Relaxed structures from a DFT study of interstitial H near the interface of nitrided SiO2 on the polar faces of 4H-SiC

They can include metastable forms and reference structures, such as a clean host or a free molecule. Learned potentials proposed many of the starting structures, and made any amorphous part.

A periodic cell (C83H4N13O62Si122, charge -1), relaxed in r2SCAN:
284
Lattice="11.0972 0 0 -0.4268 11.089 0 -0.4669 -0.38 26.8402" pbc="T T T"
C 7.996 0.717 0.55
C 3.269 7.231 0.616
C 2.019 2.076 0.717
C 0.227 7.962 0.704
C 10.127 2.947 0.803
C 6.324 6.536 0.774
N 5.49 9.586 0.8
N 5.002 1.358 0.938
C 1.207 5.06 0.872
N 8.397 8.788 0.889
N 2.382 10.305 0.886
N 10.525 10.985 0.905
N 7.094 3.61 0.975
N 4.197 4.272 0.975
N 9.251 5.83 1.008
Si 7.13 10.013 1.236
Si 9.723 1.146 1.316
Si 4.967 7.918 1.291
Si 2.071 8.577 1.33
Si 10.061 9.289 1.299
Si 1.556 0.343 1.352
Si 6.661 1.895 1.351
Si 3.771 2.568 1.363
Si 0.762 3.341 1.429
Si 8.771 4.144 1.433
Si 5.842 4.788 1.433
Si 2.946 5.505 1.413
Si 8.042 7.083 1.402
Si 4.116 10.644 1.393
Si -0.153 6.267 1.468
H 3.737 9.015 1.895
C 9.685 1.142 3.223
C 6.716 1.86 3.249
C 5.03 7.754 3.229
C 1.974 8.497 3.247
C 10.128 9.247 3.218
C 7.136 10.032 3.187
C 1.578 0.386 3.254
C 3.712 2.597 3.266
C 0.747 3.34 3.299
C 8.834 4.093 3.304
C 5.86 4.825 3.307
C 2.889 5.573 3.291
C -0.116 6.289 3.323
C 7.992 7.06 3.284
C 4.151 10.76 3.287
Si 3.719 9.003 3.816
Si 8.839 10.491 3.845
Si 6.281 0.145 3.878
Si 3.291 0.876 3.894
Si 0.303 1.609 3.886
Si 8.408 2.359 3.889
Si 5.429 3.089 3.896
Si 2.459 3.838 3.908
Si 10.549 4.567 3.921
Si 7.559 5.334 3.919
Si 4.596 6.066 3.906
Si 1.594 6.794 3.905
Si 9.697 7.544 3.903
Si 6.71 8.296 3.862
Si 0.724 9.741 3.872
C 6.283 0.14 5.789
C 3.29 0.878 5.796
C 0.302 1.612 5.785
C 8.415 2.356 5.79
C 5.435 3.095 5.794
C 2.45 3.839 5.8
C 10.551 4.573 5.807
C 7.561 5.329 5.807
C 4.583 6.062 5.801
C 1.592 6.792 5.803
C 9.694 7.541 5.798
C 6.704 8.287 5.78
C 3.716 9.005 5.769
C 0.731 9.742 5.78
C 8.841 10.485 5.76
Si 1.585 0.374 6.397
Si 9.693 1.114 6.392
Si 6.709 1.861 6.414
Si 3.73 2.602 6.408
Si 0.739 3.34 6.405
Si 8.836 4.088 6.404
Si 5.854 4.826 6.418
Si 2.88 5.567 6.413
Si -0.122 6.308 6.407
Si 7.983 7.055 6.416
Si 4.995 7.791 6.408
Si 2.019 8.518 6.411
Si 10.123 9.263 6.408
Si 7.134 10.002 6.405
Si 4.143 10.725 6.401
C 1.587 0.369 8.286
C 9.693 1.109 8.279
C 6.71 1.866 8.312
C 3.736 2.607 8.295
C 0.74 3.341 8.295
C 8.831 4.092 8.285
C 5.852 4.824 8.315
C 2.881 5.565 8.3
C -0.129 6.312 8.292
C 7.986 7.048 8.317
C 4.997 7.78 8.313
C 2.009 8.514 8.323
C 10.122 9.264 8.311
C 7.132 9.998 8.308
C 4.143 10.73 8.313
Si -0.113 -0.102 8.934
Si 7.99 0.632 8.934
Si 5 1.368 8.937
Si 2.038 2.083 8.888
Si 10.097 2.842 8.868
Si 7.134 3.596 8.935
Si 4.148 4.33 8.947
Si 1.167 5.099 8.891
Si 9.271 5.809 8.932
Si 6.275 6.551 8.942
Si 0.297 8.026 8.949
Si 8.416 8.776 8.94
Si 5.423 9.498 8.944
Si 3.292 7.284 8.953
Si 2.434 10.238 8.951
C 10.089 2.84 10.723
C -0.107 -0.094 10.846
C 7.991 0.637 10.838
C 4.995 1.369 10.84
C 2.047 2.072 10.756
C 7.141 3.6 10.837
C 1.168 5.11 10.758
C 9.274 5.804 10.841
C 6.278 6.548 10.845
C 8.418 8.782 10.841
C 4.15 4.331 10.862
C 3.283 7.274 10.869
C 0.283 8.021 10.866
C 5.417 9.488 10.853
C 2.427 10.232 10.871
Si 0.735 3.338 11.158
Si 9.712 1.147 11.441
Si 6.703 1.876 11.445
Si 8.868 4.068 11.442
Si 7.992 7.051 11.441
Si 1.593 0.398 11.504
Si 3.708 2.603 11.465
Si 5.868 4.825 11.481
Si 2.848 5.544 11.492
Si -0.118 6.28 11.491
Si 4.989 7.755 11.496
Si 1.988 8.499 11.491
Si 10.121 9.284 11.48
Si 7.123 10.003 11.459
Si 4.143 10.729 11.466
C 0.736 3.331 12.885
C 9.728 1.175 13.345
C 6.687 1.886 13.319
C 8 7.061 13.31
C 3.691 2.613 13.38
C 8.903 4.054 13.368
C 5.906 4.834 13.402
C 2.827 5.506 13.436
C 4.971 7.725 13.425
C 1.97 8.489 13.382
C 10.116 9.316 13.396
C 7.114 10.012 13.351
C 4.139 10.714 13.362
C 1.594 0.419 13.504
C -0.126 6.256 13.452
Si 0.361 1.842 13.908
Si 8.409 2.362 13.934
Si 2.216 3.739 13.899
Si -0.372 4.386 13.91
Si 7.663 5.334 13.932
Si 3.687 8.986 13.938
Si 6.258 0.162 13.952
Si 3.336 0.89 14.014
Si 5.425 3.13 13.996
Si 9.678 7.587 13.965
Si 6.701 8.267 13.979
Si 8.808 10.557 13.953
Si 4.553 5.965 14.062
Si 1.569 6.735 14.088
Si 0.721 9.747 14.079
C 0.738 3.304 15.207
H 6.715 8.261 15.461
O 3.64 0.97 15.643
O 8.391 2.194 15.577
O 7.946 5.459 15.551
O 3.491 8.944 15.566
O 8.559 10.741 15.593
N 6.305 0.409 15.7
O 4.55 5.68 15.707
N 9.505 7.783 15.68
N 5.379 3.104 15.761
N 0.741 9.432 15.832
N 1.632 6.797 15.871
Si 7.926 0.756 16.203
Si 5.061 1.464 16.301
H 0.723 3.279 16.296
Si 2.137 8.438 16.304
Si 8.982 6.329 16.441
Si 5.011 4.494 16.741
O 10.351 5.45 16.711
Si -0.619 8.78 16.709
Si 0.609 6.258 17.183
O 6.122 5.173 17.723
O 0.031 7.687 17.734
O 7.919 0.869 17.783
O 3.917 3.926 17.841
O 8.217 6.781 17.763
O 2.597 8.411 17.832
O 9.763 9.693 17.839
O 4.911 1.513 17.918
Si 6.868 6.353 18.532
O 1.155 5.65 18.607
O 5.944 7.676 18.695
O 0.271 0.656 18.841
Si 3.997 2.582 18.76
O 2.513 1.979 18.963
Si 10.006 10.469 19.232
Si 7.615 0.38 19.285
O 6.016 10.341 19.321
Si 2.462 8.845 19.369
O 2.062 10.412 19.368
Si 1.718 0.735 19.575
O 8.992 -0.258 19.796
Si 5.529 8.838 19.75
O 7.424 5.816 19.943
Si 0.671 6.364 20.027
O 3.939 8.776 20.009
O 7.403 1.728 20.145
O 10.127 6.212 20.103
O 1.426 7.823 20.099
O 4.625 2.79 20.222
O -0.378 9.809 20.568
Si 8.795 5.518 20.756
O 8.909 3.888 20.855
O 6.232 8.453 21.144
O 1.423 0.859 21.176
Si 7.907 2.705 21.349
O 1.164 5.622 21.381
Si 5.114 2.598 21.751
Si 0.211 10.671 21.841
O 6.533 3.372 21.911
O 5.422 1.056 22.162
O 8.575 6.129 22.222
O 7.595 10.431 22.161
O 8.651 1.837 22.498
Si 6.613 9.205 22.51
O 3.957 3.101 22.738
O 10.521 0.049 22.772
O 1.262 9.899 22.8
Si 8.966 0.331 23.013
Si 1.281 5.772 22.988
O 5.317 9.799 23.257
O 2.337 6.924 23.384
O 7.359 8.161 23.442
O 1.831 4.371 23.543
Si 7.735 6.604 23.502
Si 5.279 0.224 23.551
O 6.401 5.706 23.666
O -0.103 6.125 23.73
O 3.721 0.19 23.891
Si 3.18 3.654 24.038
Si 2.025 10.337 24.177
O 8.619 0.011 24.574
O 4.569 7.305 24.641
O 6.147 0.87 24.773
O 4.22 4.657 24.756
Si 5.293 5.863 24.83
O 8.641 6.532 24.813
Si 2.97 7.488 24.758
O 2.533 9.018 24.935
O 1.488 0.135 25.109
O 2.643 2.523 25.058
Si 10.133 6.054 25.108
O -0.059 2.159 25.205
O 8.273 2.369 25.341
Si 7.603 0.87 25.529
O 9.984 4.468 25.453
Si 1.416 1.651 25.688
Si 9.734 2.914 25.829
O 2.514 6.599 26.043
O -0.285 7.148 26.121
O 6.111 5.886 26.209
H 0.788 4.688 26.622

A periodic cell (C83H4N13O62Si122, net moment 1 μB), relaxed in r2SCAN:
284
Lattice="11.0972 0 0 -0.4268 11.089 0 -0.4669 -0.38 26.8402" pbc="T T T"
C 7.991 0.695 0.549
C 2.035 2.048 0.717
C 3.314 7.282 0.674
C 0.192 7.953 0.658
C 10.132 2.931 0.8
C 1.221 5.022 0.841
C 6.348 6.508 0.758
N 5.014 1.37 0.928
N 8.375 8.781 0.893
N 5.413 9.562 0.871
N 2.461 10.25 0.943
N 10.549 10.967 0.902
N 7.103 3.6 0.975
N 4.207 4.269 0.973
N 9.252 5.816 1.008
Si 9.733 1.13 1.313
Si 5.043 7.85 1.286
Si 2.002 8.545 1.339
Si 10.043 9.29 1.297
Si 7.108 10.003 1.26
Si 1.586 0.317 1.365
Si 6.688 1.896 1.356
Si 3.767 2.579 1.366
Si 0.768 3.313 1.428
Si 8.782 4.13 1.435
Si 5.85 4.767 1.438
Si 2.953 5.5 1.422
Si 8.056 7.067 1.408
Si 4.146 10.754 1.367
Si -0.145 6.241 1.468
H 1.589 6.873 1.922
C 9.689 1.128 3.218
C 6.717 1.851 3.247
C 4.998 7.768 3.201
C 10.133 9.232 3.212
C 7.135 10.024 3.19
C 1.583 0.377 3.255
C 3.72 2.583 3.263
C 0.751 3.328 3.295
C 8.837 4.08 3.303
C 5.864 4.822 3.305
C 2.897 5.548 3.3
C -0.129 6.276 3.329
C 7.984 7.052 3.282
C 2.007 8.522 3.255
C 4.152 10.731 3.255
Si 8.843 10.481 3.849
Si 6.284 0.137 3.883
Si 3.294 0.863 3.896
Si 0.305 1.601 3.889
Si 8.413 2.347 3.894
Si 5.433 3.084 3.903
Si 2.461 3.819 3.917
Si 10.55 4.552 3.929
Si 7.564 5.322 3.925
Si 4.592 6.056 3.908
Si 1.597 6.784 3.898
Si 9.692 7.533 3.91
Si 6.705 8.292 3.864
Si 3.724 9.008 3.875
Si 0.725 9.742 3.883
C 6.283 0.133 5.786
C 3.297 0.867 5.792
C 0.306 1.602 5.782
C 8.418 2.345 5.788
C 5.439 3.088 5.792
C 2.454 3.827 5.801
C 10.555 4.562 5.808
C 7.564 5.319 5.807
C 4.587 6.058 5.797
C 1.594 6.785 5.799
C 9.694 7.533 5.797
C 6.702 8.277 5.773
C 3.721 8.999 5.781
C 0.731 9.732 5.78
C 8.842 10.474 5.758
Si 1.587 0.366 6.403
Si 9.696 1.105 6.397
Si 6.713 1.854 6.42
Si 3.734 2.594 6.415
Si 0.742 3.329 6.413
Si 8.84 4.078 6.411
Si 5.859 4.818 6.424
Si 2.882 5.558 6.416
Si -0.12 6.299 6.412
Si 7.985 7.045 6.421
Si 5.002 7.778 6.422
Si 2.014 8.507 6.423
Si 10.123 9.253 6.416
Si 7.135 9.993 6.409
Si 4.148 10.724 6.417
C 1.591 0.361 8.284
C 9.696 1.1 8.278
C 6.713 1.858 8.311
C 3.74 2.599 8.295
C 0.743 3.332 8.294
C 8.834 4.084 8.284
C 5.855 4.817 8.314
C 2.885 5.558 8.298
C -0.126 6.304 8.291
C 7.988 7.041 8.315
C 5 7.773 8.315
C 2.013 8.507 8.324
C 10.125 9.256 8.31
C 7.134 9.99 8.305
C 4.146 10.723 8.315
Si -0.11 -0.109 8.939
Si 7.993 0.625 8.938
Si 5.004 1.362 8.944
Si 2.041 2.075 8.893
Si 10.1 2.834 8.872
Si 7.138 3.588 8.94
Si 1.17 5.091 8.895
Si 9.275 5.801 8.937
Si 6.279 6.542 8.949
Si 8.418 8.768 8.944
Si 4.151 4.323 8.952
Si 3.294 7.275 8.96
Si 0.299 8.018 8.955
Si 5.427 9.491 8.951
Si 2.437 10.231 8.958
C 10.093 2.832 10.723
C -0.102 -0.1 10.846
C 7.995 0.63 10.837
C 4.999 1.363 10.84
C 2.051 2.065 10.756
C 7.145 3.594 10.836
C 1.172 5.103 10.758
C 9.278 5.798 10.84
C 6.282 6.541 10.846
C 8.421 8.776 10.84
C 4.153 4.325 10.862
C 3.286 7.267 10.869
C 0.286 8.014 10.866
C 5.421 9.481 10.853
C 2.43 10.226 10.872
Si 0.739 3.331 11.161
Si 9.716 1.141 11.445
Si 6.707 1.869 11.449
Si 8.872 4.061 11.446
Si 7.997 7.044 11.445
Si 1.596 0.391 11.509
Si 3.711 2.597 11.47
Si 5.872 4.819 11.486
Si 2.852 5.537 11.497
Si -0.114 6.273 11.496
Si 4.993 7.748 11.5
Si 1.991 8.492 11.495
Si 10.125 9.277 11.484
Si 7.126 9.996 11.463
Si 4.147 10.723 11.47
C 0.741 3.325 12.887
C 9.732 1.168 13.345
C 6.691 1.881 13.32
C 8.005 7.055 13.311
C 3.696 2.608 13.381
C 8.908 4.048 13.367
C 5.911 4.829 13.402
C 2.832 5.501 13.437
C 4.975 7.72 13.424
C 1.974 8.483 13.382
C 10.119 9.31 13.395
C 7.117 10.006 13.351
C 4.144 10.71 13.362
C 1.599 0.414 13.503
C -0.121 6.25 13.453
Si 0.365 1.836 13.911
Si 8.413 2.356 13.937
Si 2.22 3.733 13.902
Si -0.367 4.38 13.913
Si 7.669 5.328 13.935
Si 3.691 8.981 13.94
Si 6.262 0.157 13.957
Si 3.341 0.885 14.018
Si 5.43 3.125 13.999
Si 9.683 7.581 13.967
Si 6.706 8.261 13.982
Si 8.811 10.551 13.956
Si 4.559 5.961 14.065
Si 1.574 6.731 14.093
Si 0.724 9.742 14.081
C 0.742 3.298 15.208
H 6.716 8.253 15.463
O 3.646 0.966 15.645
O 8.396 2.189 15.578
O 7.957 5.452 15.551
O 3.495 8.943 15.565
O 8.562 10.736 15.593
N 6.308 0.407 15.703
O 4.559 5.68 15.707
N 9.511 7.776 15.68
N 5.383 3.102 15.762
N 0.743 9.429 15.832
N 1.64 6.797 15.873
Si 7.931 0.752 16.206
Si 5.065 1.463 16.306
H 0.727 3.272 16.298
Si 2.141 8.439 16.306
Si 8.993 6.321 16.443
Si 5.019 4.494 16.742
O 10.365 5.445 16.712
Si -0.616 8.777 16.71
Si 0.619 6.257 17.187
O 6.132 5.169 17.723
O 0.037 7.685 17.736
O 7.925 0.866 17.785
O 3.922 3.931 17.84
O 8.232 6.772 17.766
O 2.6 8.425 17.834
O 9.761 9.689 17.838
O 4.914 1.516 17.923
Si 6.882 6.346 18.533
O 1.169 5.655 18.613
O 5.962 7.673 18.697
O 0.289 0.647 18.831
Si 4.003 2.59 18.763
O 2.521 1.989 18.977
Si 10.015 10.47 19.226
Si 7.627 0.383 19.289
O 6.035 10.338 19.335
Si 2.475 8.853 19.371
O 2.083 10.422 19.389
Si 1.727 0.74 19.578
Si 5.542 8.833 19.75
O 9.01 -0.241 19.804
O 7.44 5.806 19.943
Si 0.689 6.373 20.03
O 3.953 8.773 20.007
O 7.415 1.734 20.148
O 10.148 6.213 20.12
O 1.438 7.833 20.103
O 4.633 2.81 20.226
O -0.372 9.803 20.563
Si 8.811 5.518 20.757
O 8.934 3.89 20.874
O 6.235 8.439 21.149
O 1.414 0.865 21.178
Si 7.925 2.707 21.351
O 1.198 5.642 21.39
Si 5.135 2.615 21.747
Si 0.211 10.668 21.832
O 6.554 3.383 21.915
O 5.445 1.07 22.154
O 8.579 6.14 22.222
O 7.593 10.422 22.165
O 8.658 1.831 22.505
Si 6.605 9.2 22.509
O 10.526 0.032 22.779
O 3.99 3.115 22.757
O 1.268 9.9 22.794
Si 8.972 0.321 23.007
Si 1.298 5.775 22.993
O 5.305 9.804 23.25
O 2.347 6.921 23.437
Si 5.282 0.235 23.532
Si 7.731 6.607 23.493
O 7.335 8.159 23.462
O 1.838 4.37 23.553
O 6.403 5.695 23.665
O -0.095 6.117 23.729
O 3.72 0.229 23.864
Si 3.19 3.656 24.042
Si 2.041 10.357 24.152
O 8.624 0.002 24.574
O 4.598 7.312 24.677
O 6.142 0.861 24.777
O 4.205 4.675 24.785
Si 5.302 5.856 24.828
O 8.638 6.53 24.81
Si 3.003 7.526 24.775
O 2.585 9.059 24.923
O 1.507 0.125 25.121
O 2.651 2.528 25.071
Si 10.125 6.039 25.086
O -0.05 2.152 25.21
O 8.272 2.359 25.349
Si 7.603 0.857 25.515
O 9.981 4.46 25.456
Si 1.427 1.645 25.682
Si 9.736 2.901 25.823
O 2.546 6.703 26.11
O -0.285 7.147 26.105
O 6.135 5.865 26.207
H 0.796 4.643 26.592

A periodic cell (C83H4N13O62Si122, net moment 1 μB), relaxed in r2SCAN:
284
Lattice="11.0972 0 0 -0.4268 11.089 0 -0.4669 -0.38 26.8402" pbc="T T T"
C 7.994 0.688 0.542
C 2.038 2.052 0.707
C 6.388 6.467 0.679
C 3.303 7.273 0.674
C 0.218 7.94 0.684
C 10.144 2.927 0.791
N 5.014 1.368 0.918
C 1.231 5.05 0.86
N 8.383 8.773 0.881
N 5.413 9.543 0.857
N 2.456 10.242 0.945
N 10.548 10.961 0.892
N 7.114 3.582 0.965
N 4.208 4.273 0.964
N 9.276 5.805 0.996
Si 5.089 7.795 1.161
Si 9.736 1.125 1.306
Si 2.006 8.54 1.319
Si 10.052 9.283 1.3
Si 7.11 9.994 1.251
Si 1.577 0.324 1.357
Si 6.69 1.884 1.352
Si 3.766 2.579 1.36
Si 0.776 3.325 1.422
Si 8.794 4.119 1.425
Si 5.862 4.752 1.419
Si 2.96 5.506 1.419
Si 8.075 7.055 1.385
Si 4.147 10.744 1.352
Si -0.138 6.24 1.466
C 5.187 7.59 3.05
C 1.556 0.402 3.235
C 9.678 1.131 3.213
C 6.715 1.839 3.245
C 1.932 8.485 3.203
C 10.109 9.245 3.214
C 7.125 10.018 3.182
C 4.152 10.791 3.229
C 3.709 2.606 3.258
C 0.75 3.34 3.291
C 8.844 4.076 3.294
C 5.882 4.786 3.29
C 2.896 5.57 3.288
C -0.102 6.283 3.318
C 8.025 7.032 3.264
H 4.425 8.341 3.273
Si 6.757 8.272 3.833
Si 8.829 10.486 3.846
Si 6.277 0.13 3.882
Si 3.262 0.891 3.898
Si 0.29 1.616 3.879
Si 8.407 2.348 3.887
Si 5.432 3.069 3.895
Si 2.456 3.838 3.91
Si 10.554 4.562 3.92
Si 7.574 5.313 3.912
Si 4.612 6.009 3.881
Si 1.602 6.787 3.909
Si 9.712 7.534 3.901
Si 0.701 9.765 3.882
Si 3.261 9.429 4.087
C 6.69 8.284 5.747
C 6.265 0.139 5.787
C 3.283 0.895 5.798
C 0.293 1.615 5.775
C 8.408 2.354 5.783
C 5.43 3.097 5.788
C 2.445 3.846 5.796
C 10.547 4.574 5.801
C 7.558 5.325 5.796
C 4.581 6.07 5.772
C 1.587 6.803 5.803
C 9.686 7.54 5.791
C 3.68 9.033 5.836
C 0.705 9.744 5.786
C 8.825 10.485 5.755
Si 1.572 0.38 6.402
Si 9.685 1.114 6.393
Si 6.703 1.864 6.416
Si 3.724 2.617 6.417
Si 0.733 3.341 6.407
Si 8.832 4.086 6.404
Si 5.853 4.829 6.414
Si 2.876 5.573 6.41
Si -0.131 6.309 6.41
Si 7.975 7.051 6.41
Si 4.99 7.79 6.394
Si 10.101 9.262 6.417
Si 7.12 10 6.401
Si 1.974 8.52 6.464
Si 4.134 10.764 6.453
C 1.578 0.374 8.285
C 9.685 1.11 8.275
C 6.702 1.869 8.309
C 3.73 2.616 8.297
C 0.733 3.344 8.29
C 8.825 4.095 8.279
C 5.844 4.83 8.306
C 2.876 5.572 8.293
C -0.137 6.316 8.29
C 7.976 7.052 8.307
C 4.986 7.787 8.298
C 1.991 8.518 8.347
C 10.109 9.266 8.313
C 7.12 9.999 8.299
C 4.135 10.744 8.335
Si -0.123 -0.099 8.939
Si 7.982 0.635 8.934
Si 2.031 2.088 8.893
Si 10.09 2.844 8.869
Si 7.128 3.601 8.935
Si 1.161 5.103 8.892
Si 9.263 5.811 8.932
Si 6.267 6.556 8.94
Si 8.404 8.778 8.942
Si 5.416 9.502 8.949
Si 4.995 1.383 8.952
Si 4.142 4.338 8.95
Si 3.285 7.287 8.959
Si 0.279 8.027 8.965
Si 2.421 10.247 8.967
C 10.084 2.844 10.72
C -0.113 -0.089 10.846
C 7.984 0.64 10.834
C 4.99 1.378 10.845
C 2.041 2.077 10.755
C 7.135 3.606 10.832
C 1.163 5.115 10.755
C 9.268 5.809 10.837
C 6.271 6.553 10.839
C 8.409 8.786 10.838
C 4.144 4.338 10.861
C 3.277 7.279 10.867
C 0.273 8.025 10.871
C 5.41 9.491 10.851
C 2.419 10.239 10.876
Si 0.729 3.343 11.159
Si 9.705 1.152 11.443
Si 6.698 1.882 11.449
Si 8.862 4.072 11.443
Si 7.986 7.055 11.442
Si 1.585 0.404 11.511
Si 3.701 2.611 11.471
Si 5.862 4.831 11.483
Si 2.842 5.549 11.496
Si -0.125 6.283 11.496
Si 4.984 7.759 11.499
Si 1.981 8.504 11.495
Si 10.113 9.289 11.485
Si 7.116 10.007 11.461
Si 4.137 10.735 11.47
C 0.732 3.337 12.885
C 9.723 1.179 13.343
C 6.683 1.892 13.318
C 7.996 7.066 13.309
C 7.109 10.017 13.349
C 3.686 2.62 13.381
C 8.899 4.058 13.364
C 5.902 4.84 13.4
C 2.823 5.512 13.435
C 4.967 7.731 13.422
C 1.966 8.494 13.38
C 10.11 9.321 13.395
C 4.135 10.721 13.361
C 1.589 0.425 13.503
C -0.13 6.26 13.452
Si 0.355 1.847 13.909
Si 8.405 2.367 13.936
Si 2.21 3.745 13.9
Si -0.377 4.391 13.911
Si 7.661 5.339 13.933
Si 3.683 8.992 13.938
Si 6.254 0.168 13.955
Si 3.332 0.896 14.017
Si 5.421 3.136 13.997
Si 9.675 7.591 13.966
Si 6.697 8.271 13.98
Si 8.803 10.562 13.954
Si 4.55 5.971 14.064
Si 1.566 6.742 14.091
Si 0.717 9.753 14.08
C 0.732 3.308 15.207
O 7.954 5.461 15.549
H 6.71 8.264 15.462
O 3.637 0.976 15.642
O 8.388 2.199 15.577
O 3.49 8.954 15.562
O 8.555 10.745 15.591
N 6.302 0.415 15.7
O 4.55 5.687 15.706
N 9.507 7.785 15.679
N 5.376 3.11 15.76
N 0.739 9.439 15.83
N 1.637 6.807 15.87
Si 7.924 0.76 16.205
Si 5.058 1.47 16.302
H 0.716 3.283 16.296
Si 2.137 8.449 16.304
Si 8.991 6.329 16.44
Si 5.013 4.501 16.74
O 10.363 5.454 16.71
Si -0.619 8.785 16.709
Si 0.618 6.265 17.184
O 6.13 5.175 17.717
O 0.035 7.693 17.734
O 7.92 0.87 17.784
O 3.92 3.936 17.842
O 8.23 6.78 17.764
O 2.6 8.434 17.831
O 9.761 9.698 17.836
O 4.909 1.519 17.919
Si 6.881 6.349 18.53
O 1.177 5.663 18.606
O 5.962 7.673 18.7
O 0.294 0.653 18.836
Si 4.005 2.594 18.763
O 2.523 1.997 18.989
Si 10.019 10.474 19.226
Si 7.629 0.385 19.289
O 6.038 10.338 19.336
Si 2.479 8.859 19.37
O 2.089 10.428 19.389
Si 1.732 0.744 19.585
O 9.014 -0.236 19.802
Si 5.545 8.834 19.752
O 7.444 5.8 19.935
Si 0.696 6.376 20.024
O 3.956 8.775 20.008
O 7.418 1.734 20.149
O 10.155 6.208 20.103
O 1.441 7.838 20.099
O 4.651 2.809 20.22
O -0.369 9.803 20.561
Si 8.819 5.516 20.744
O 8.938 3.889 20.869
O 1.419 0.86 21.186
O 6.24 8.439 21.151
Si 7.933 2.705 21.352
O 1.203 5.651 21.387
Si 5.144 2.602 21.741
Si 0.217 10.66 21.834
O 6.561 3.372 21.924
O 5.451 1.055 22.147
O 8.598 6.149 22.204
O 7.594 10.431 22.158
O 8.676 1.832 22.501
Si 6.619 9.202 22.508
O 3.987 3.095 22.741
O 10.532 0.02 22.783
O 1.273 9.887 22.794
Si 8.979 0.32 23.005
Si 1.315 5.775 22.991
O 5.319 9.793 23.26
O 2.398 6.895 23.43
Si 5.289 0.226 23.53
O 1.838 4.357 23.536
Si 7.743 6.609 23.472
O 7.367 8.168 23.455
O 6.39 5.723 23.606
O -0.069 6.136 23.736
O 3.727 0.214 23.859
Si 3.19 3.642 24.024
Si 2.05 10.34 24.151
O 8.626 -0.001 24.57
O 6.146 0.862 24.771
O 4.212 4.661 24.756
Si 5.326 5.825 24.808
O 8.641 6.498 24.79
O 4.611 7.287 24.776
Si 3.008 7.5 24.792
O 2.6 9.04 24.916
O 1.521 0.111 25.123
O 2.655 2.518 25.057
Si 10.137 6.038 25.087
O -0.046 2.134 25.198
O 8.28 2.357 25.343
O 10.009 4.452 25.445
Si 7.607 0.857 25.511
Si 1.433 1.635 25.673
Si 9.748 2.897 25.812
O 2.486 6.688 26.105
O -0.304 7.145 26.114
O 6.214 5.752 26.154
H 0.806 4.677 26.61
